Relaxed structures: P63/mmc Nb4AlC3(0001) on Fm-3m Cu(111)

9 cells of Nb4AlC3(0001) on 13 of Cu(111), with [1-210] along [3-41]; the film is strained by −3.2% and −3.2% in the plane and +2.7% along its normal. The learned potential PET-MAD placed the film on the substrate, for up to three pairs of terminations. DFT then relaxed up to 6 Å on each side of the interface, with the rest of the substrate held and the rest of the film rigid, and the same atoms of each slab alone.

The interface (9 Al, 27 C, 78 Cu and 36 Nb atoms), relaxed in r2SCAN+rVV10:
150
Lattice="-2.5239 8.7432 0 -6.3098 -6.5574 0 0 0 35.84" pbc="T T F"
Cu -6.309 -3.648 6.616
Cu -3.785 -3.648 6.616
Cu -7.571 -1.462 6.616
Cu -5.047 -1.462 6.616
Cu -2.523 -1.462 6.616
Cu -6.309 0.724 6.616
Cu -3.785 0.724 6.616
Cu -1.261 0.724 6.616
Cu -7.571 2.909 6.616
Cu -5.047 2.909 6.616
Cu -2.523 2.909 6.616
Cu -3.785 5.095 6.616
Cu -2.523 7.281 6.616
Cu -6.31 -5.106 8.643
Cu -5.048 -2.92 8.643
Cu -6.31 -0.734 8.643
Cu -3.786 -0.734 8.643
Cu -1.262 -0.734 8.643
Cu -7.572 1.452 8.643
Cu -5.048 1.452 8.643
Cu -2.524 1.452 8.643
Cu -6.31 3.638 8.643
Cu -3.786 3.638 8.643
Cu -1.262 3.638 8.643
Cu -5.048 5.823 8.643
Cu -2.524 5.823 8.643
Cu -5.043 -4.369 10.676
Cu -6.305 -2.184 10.676
Cu -3.781 -2.184 10.676
Cu -7.567 0.002 10.676
Cu -5.043 0.002 10.676
Cu -2.519 0.002 10.676
Cu -8.829 2.188 10.676
Cu -6.305 2.188 10.676
Cu -3.781 2.188 10.676
Cu -1.257 2.188 10.676
Cu -5.043 4.374 10.676
Cu -2.519 4.374 10.676
Cu -3.781 6.559 10.676
Cu -6.308 -3.618 12.698
Cu -3.788 -3.623 12.746
Cu -7.572 -1.429 12.72
Cu -5.046 -1.426 12.732
Cu -6.314 0.747 12.736
Cu -3.803 0.738 12.728
Cu -1.261 0.73 12.71
Cu -7.565 2.921 12.717
Cu -5.07 2.927 12.736
Cu -2.546 2.924 12.704
Cu -2.521 7.291 12.745
Cu -2.525 -1.444 12.759
Cu -3.791 5.113 12.754
Cu -6.281 -5.066 14.692
Cu -2.526 1.442 14.713
Cu -1.311 3.674 14.691
Cu -5.08 -2.813 14.761
Cu -6.335 -0.677 14.795
Cu -3.772 -0.676 14.831
Cu -1.203 -0.728 14.795
Cu -7.551 1.48 14.801
Cu -5.069 1.466 14.807
Cu -3.854 3.613 14.778
Cu -6.35 3.681 14.815
Cu -2.538 5.813 14.82
Cu -5.067 5.857 14.824
Cu -1.228 2.198 16.618
Cu -6.116 -6.348 16.841
Cu -5.103 -4.098 16.811
Cu -6.593 -2.092 16.799
Cu -3.7 1.949 16.843
Cu -2.71 4.193 16.828
Cu -3.81 -2.063 16.897
Cu -5.131 -0.046 16.917
Cu -2.292 -0.041 16.866
Cu -7.678 0.093 16.906
Cu -6.205 2.241 16.915
Cu -5.135 4.394 16.897
Cu -3.775 6.505 16.91
Nb -1.399 2.217 19.137
Nb -5.559 -2.14 19.161
Nb -3.509 0.032 19.17
Nb -6.431 0.764 19.185
Nb -4.348 2.959 19.16
Nb -7.261 3.646 19.159
Nb -2.212 5.159 19.168
Nb -5.168 5.862 19.177
Nb -3.073 8.021 19.17
C -6.444 -5.555 20.341
C -7.268 -2.645 20.337
C -4.332 -3.384 20.359
C -2.236 -1.182 20.366
C -5.175 -0.459 20.383
C -8.117 0.277 20.384
C -3.071 1.737 20.352
C -6.012 2.457 20.385
C -3.9 4.648 20.361
Nb -6.02 -3.863 21.685
Nb -3.91 -1.679 21.704
Nb -6.856 -0.954 21.7
Nb -1.81 0.516 21.69
Nb -4.748 1.243 21.7
Nb -7.708 1.974 21.7
Nb -2.643 3.427 21.689
Nb -5.591 4.156 21.698
Nb -3.493 6.342 21.703
C -5.596 -2.162 23.067
C -3.49 0.025 23.067
C -6.436 0.757 23.063
C -1.387 2.213 23.065
C -4.328 2.941 23.065
C -7.276 3.673 23.065
C -2.23 5.126 23.068
C -5.173 5.854 23.071
C -3.072 8.044 23.069
Nb -6.435 -5.559 24.413
Nb -4.332 -3.373 24.413
Nb -7.277 -2.644 24.413
Nb -2.229 -1.187 24.413
Nb -5.173 -0.459 24.413
Nb -8.118 0.27 24.413
Nb -3.07 1.727 24.413
Nb -6.015 2.456 24.413
Nb -3.911 4.642 24.413
C -6.013 -3.858 25.739
C -3.909 -1.672 25.739
C -6.854 -0.944 25.739
C -1.806 0.514 25.739
C -4.751 1.242 25.739
C -7.695 1.971 25.739
C -2.648 3.428 25.739
C -5.592 4.157 25.739
C -3.489 6.342 25.739
Nb -5.592 -2.156 26.966
Nb -3.489 0.03 26.966
Nb -6.434 0.758 26.966
Nb -1.386 2.216 26.966
Nb -4.33 2.944 26.966
Nb -7.275 3.673 26.966
Nb -2.227 5.13 26.966
Nb -5.172 5.859 26.966
Nb -3.068 8.044 26.966
Al -6.43 -5.554 29.224
Al -4.327 -3.368 29.224
Al -7.271 -2.64 29.224
Al -2.224 -1.183 29.224
Al -5.168 -0.454 29.224
Al -8.113 0.275 29.224
Al -3.065 1.732 29.224
Al -6.009 2.46 29.224
Al -3.906 4.646 29.224

The strained slab of P63/mmc Nb4AlC3(0001) alone (9 Al, 27 C and 36 Nb atoms), relaxed in r2SCAN+rVV10:
72
Lattice="-2.5239 8.7432 0 -6.3098 -6.5574 0 0 0 24" pbc="T T F"
Nb -5.606 -2.16 6.996
Nb -3.503 0.026 6.996
Nb -6.448 0.755 6.996
Nb -1.4 2.212 6.996
Nb -4.345 2.94 6.996
Nb -7.289 3.669 6.996
Nb -2.241 5.126 6.996
Nb -5.186 5.855 6.996
Nb -3.083 8.041 6.996
C -6.447 -5.558 8.162
C -4.344 -3.372 8.162
C -7.289 -2.643 8.162
C -2.241 -1.186 8.162
C -5.185 -0.458 8.162
C -8.13 0.271 8.162
C -3.082 1.728 8.162
C -6.027 2.457 8.162
C -3.923 4.643 8.162
Nb -6.027 -3.86 9.508
Nb -3.924 -1.675 9.508
Nb -6.868 -0.946 9.508
Nb -1.821 0.511 9.508
Nb -4.765 1.24 9.508
Nb -7.71 1.968 9.508
Nb -2.662 3.426 9.508
Nb -5.606 4.154 9.508
Nb -3.503 6.34 9.508
C -5.606 -2.16 10.874
C -3.503 0.026 10.874
C -6.448 0.755 10.874
C -1.4 2.212 10.874
C -4.344 2.941 10.874
C -7.289 3.669 10.874
C -2.241 5.127 10.874
C -5.186 5.855 10.874
C -3.083 8.041 10.874
Nb -6.448 -5.557 12.224
Nb -4.344 -3.371 12.224
Nb -7.289 -2.643 12.224
Nb -2.241 -1.186 12.224
Nb -5.186 -0.457 12.224
Nb -8.13 0.272 12.224
Nb -3.082 1.729 12.224
Nb -6.027 2.457 12.224
Nb -3.924 4.643 12.224
C -6.025 -3.856 13.549
C -3.922 -1.671 13.549
C -6.867 -0.942 13.549
C -1.819 0.515 13.549
C -4.763 1.244 13.549
C -7.708 1.972 13.549
C -2.66 3.43 13.549
C -5.605 4.158 13.549
C -3.501 6.344 13.549
Nb -5.605 -2.154 14.776
Nb -3.502 0.031 14.776
Nb -6.446 0.76 14.776
Nb -1.398 2.217 14.776
Nb -4.343 2.946 14.776
Nb -7.287 3.674 14.776
Nb -2.24 5.131 14.776
Nb -5.184 5.86 14.776
Nb -3.081 8.046 14.776
Al -6.442 -5.553 17.035
Al -4.339 -3.367 17.035
Al -7.284 -2.638 17.035
Al -2.236 -1.181 17.035
Al -5.181 -0.452 17.035
Al -8.125 0.276 17.035
Al -3.077 1.733 17.035
Al -6.022 2.462 17.035
Al -3.918 4.648 17.035

The interface (9 Al, 27 C, 78 Cu and 36 Nb atoms), relaxed in r2SCAN+rVV10:
150
Lattice="-2.5239 8.7432 0 -6.3098 -6.5574 0 0 0 35.84" pbc="T T F"
Cu -6.309 -3.648 6.747
Cu -3.785 -3.648 6.747
Cu -7.571 -1.462 6.747
Cu -5.047 -1.462 6.747
Cu -2.523 -1.462 6.747
Cu -6.309 0.724 6.747
Cu -3.785 0.724 6.747
Cu -1.261 0.724 6.747
Cu -7.571 2.909 6.747
Cu -5.047 2.909 6.747
Cu -2.523 2.909 6.747
Cu -3.785 5.095 6.747
Cu -2.523 7.281 6.747
Cu -6.31 -5.106 8.774
Cu -5.048 -2.92 8.774
Cu -6.31 -0.734 8.774
Cu -3.786 -0.734 8.774
Cu -1.262 -0.734 8.774
Cu -7.572 1.452 8.774
Cu -5.048 1.452 8.774
Cu -2.524 1.452 8.774
Cu -6.31 3.638 8.774
Cu -3.786 3.638 8.774
Cu -1.262 3.638 8.774
Cu -5.048 5.823 8.774
Cu -2.524 5.823 8.774
Cu -5.043 -4.369 10.807
Cu -6.305 -2.184 10.807
Cu -3.781 -2.184 10.807
Cu -7.567 0.002 10.807
Cu -5.043 0.002 10.807
Cu -2.519 0.002 10.807
Cu -8.829 2.188 10.807
Cu -6.305 2.188 10.807
Cu -3.781 2.188 10.807
Cu -1.257 2.188 10.807
Cu -5.043 4.374 10.807
Cu -2.519 4.374 10.807
Cu -3.781 6.559 10.807
Cu -3.796 -3.618 12.848
Cu -3.779 0.729 12.845
Cu -7.591 2.925 12.839
Cu -5.046 2.931 12.819
Cu -3.786 5.133 12.846
Cu -6.323 -3.632 12.886
Cu -7.575 -1.437 12.886
Cu -5.05 -1.45 12.883
Cu -2.522 -1.437 12.864
Cu -6.316 0.736 12.852
Cu -1.268 0.73 12.868
Cu -2.52 2.927 12.858
Cu -2.536 7.304 12.864
Cu -5.015 1.485 14.829
Cu -6.332 3.651 14.812
Cu -3.795 3.708 14.836
Cu -6.331 -5.107 14.923
Cu -5.07 -2.911 14.942
Cu -6.289 -0.699 14.945
Cu -3.768 -0.696 14.931
Cu -7.585 1.463 14.883
Cu -2.509 1.489 14.9
Cu -5.078 5.883 14.887
Cu -2.55 5.89 14.936
Cu -1.276 -0.702 14.979
Cu -1.282 3.692 14.953
Cu -6.259 2.17 16.807
Cu -5.149 4.394 16.82
Cu -5.059 -4.457 16.948
Cu -3.762 2.322 16.862
Cu -3.882 -2.158 17.012
Cu -7.531 -0.008 17.001
Cu -4.976 0.104 16.972
Cu -1.242 2.254 17.014
Cu -2.617 4.47 16.985
Cu -6.33 -2.167 17.065
Cu -2.501 0.122 17.119
Cu -8.78 2.11 17.098
Cu -3.922 6.568 17.1
Al -5.021 -3.338 19.099
Al -2.893 -1.311 19.132
Al -5.992 -0.561 19.099
Al -0.929 0.925 19.129
Al -3.861 1.45 19.089
Al -6.896 2.517 19.076
Al -1.621 3.755 19.104
Al -4.428 4.584 19.081
Al -2.509 6.801 19.121
Nb -6.735 -3.947 21.39
Nb -4.635 -1.751 21.39
Nb -7.585 -1.033 21.392
Nb -2.536 0.421 21.4
Nb -5.493 1.156 21.37
Nb -8.43 1.889 21.395
Nb -3.368 3.33 21.372
Nb -6.314 4.08 21.365
Nb -4.206 6.257 21.397
C -5.469 -5.158 22.611
C -3.375 -2.973 22.61
C -6.319 -2.246 22.616
C -1.272 -0.79 22.626
C -4.226 -0.054 22.614
C -7.164 0.667 22.613
C -2.11 2.124 22.614
C -5.059 2.854 22.595
C -2.955 5.029 22.613
Nb -5.053 -3.458 23.933
Nb -2.955 -1.271 23.938
Nb -5.9 -0.541 23.935
Nb -0.848 0.914 23.937
Nb -3.797 1.644 23.93
Nb -6.738 2.373 23.928
Nb -1.692 3.825 23.935
Nb -4.636 4.553 23.928
Nb -2.534 6.74 23.938
C -6.74 -3.944 25.297
C -4.636 -1.759 25.297
C -7.581 -1.03 25.297
C -2.533 0.427 25.297
C -5.478 1.156 25.297
C -8.422 1.884 25.297
C -3.374 3.342 25.297
C -6.319 4.07 25.297
C -4.216 6.256 25.297
Nb -5.478 -5.156 26.628
Nb -3.374 -2.97 26.628
Nb -6.319 -2.242 26.628
Nb -1.271 -0.784 26.628
Nb -4.216 -0.056 26.628
Nb -7.16 0.673 26.628
Nb -2.112 2.13 26.628
Nb -5.057 2.859 26.628
Nb -2.954 5.044 26.628
C -5.058 -3.459 28.035
C -2.954 -1.273 28.035
C -5.899 -0.545 28.035
C -0.851 0.912 28.035
C -3.796 1.641 28.035
C -6.74 2.37 28.035
C -1.693 3.827 28.035
C -4.637 4.555 28.035
C -2.534 6.741 28.035
Nb -6.74 -3.943 29.174
Nb -4.636 -1.757 29.174
Nb -7.581 -1.028 29.174
Nb -2.533 0.429 29.174
Nb -5.478 1.157 29.174
Nb -8.422 1.886 29.174
Nb -3.374 3.343 29.174
Nb -6.319 4.072 29.174
Nb -4.216 6.257 29.174

The strained slab of P63/mmc Nb4AlC3(0001) alone (9 Al, 27 C and 36 Nb atoms), relaxed in r2SCAN+rVV10:
72
Lattice="-2.5239 8.7432 0 -6.3098 -6.5574 0 0 0 24" pbc="T T F"
Al -5.05 -3.473 6.96
Al -2.946 -1.287 6.96
Al -5.891 -0.558 6.96
Al -0.843 0.899 6.96
Al -3.788 1.628 6.96
Al -6.732 2.356 6.96
Al -1.685 3.813 6.96
Al -4.629 4.542 6.96
Al -2.526 6.728 6.96
Nb -6.734 -3.965 9.243
Nb -4.631 -1.779 9.243
Nb -7.576 -1.05 9.243
Nb -2.528 0.407 9.243
Nb -5.472 1.136 9.243
Nb -8.417 1.864 9.243
Nb -3.369 3.321 9.243
Nb -6.314 4.05 9.243
Nb -4.21 6.236 9.243
C -5.473 -5.181 10.478
C -3.37 -2.995 10.478
C -6.314 -2.266 10.478
C -1.266 -0.809 10.478
C -4.211 -0.081 10.478
C -7.155 0.648 10.478
C -2.107 2.105 10.478
C -5.052 2.834 10.478
C -2.949 5.02 10.478
Nb -5.053 -3.483 11.8
Nb -2.95 -1.298 11.8
Nb -5.894 -0.569 11.8
Nb -0.846 0.888 11.8
Nb -3.791 1.617 11.8
Nb -6.735 2.345 11.8
Nb -1.688 3.803 11.8
Nb -4.632 4.531 11.8
Nb -2.529 6.717 11.8
C -6.734 -3.965 13.158
C -4.631 -1.779 13.158
C -7.576 -1.051 13.158
C -2.528 0.407 13.158
C -5.472 1.135 13.158
C -8.417 1.864 13.158
C -3.369 3.321 13.158
C -6.314 4.05 13.158
C -4.21 6.235 13.158
Nb -5.473 -5.176 14.489
Nb -3.369 -2.991 14.489
Nb -6.314 -2.262 14.489
Nb -1.266 -0.805 14.489
Nb -4.211 -0.076 14.489
Nb -7.155 0.652 14.489
Nb -2.107 2.109 14.489
Nb -5.052 2.838 14.489
Nb -2.949 5.024 14.489
C -5.053 -3.48 15.896
C -2.949 -1.294 15.896
C -5.894 -0.565 15.896
C -0.846 0.892 15.896
C -3.791 1.62 15.896
C -6.735 2.349 15.896
C -1.687 3.806 15.896
C -4.632 4.535 15.896
C -2.529 6.721 15.896
Nb -6.734 -3.963 17.035
Nb -4.631 -1.778 17.035
Nb -7.576 -1.049 17.035
Nb -2.528 0.408 17.035
Nb -5.473 1.137 17.035
Nb -8.417 1.865 17.035
Nb -3.369 3.322 17.035
Nb -6.314 4.051 17.035
Nb -4.211 6.237 17.035
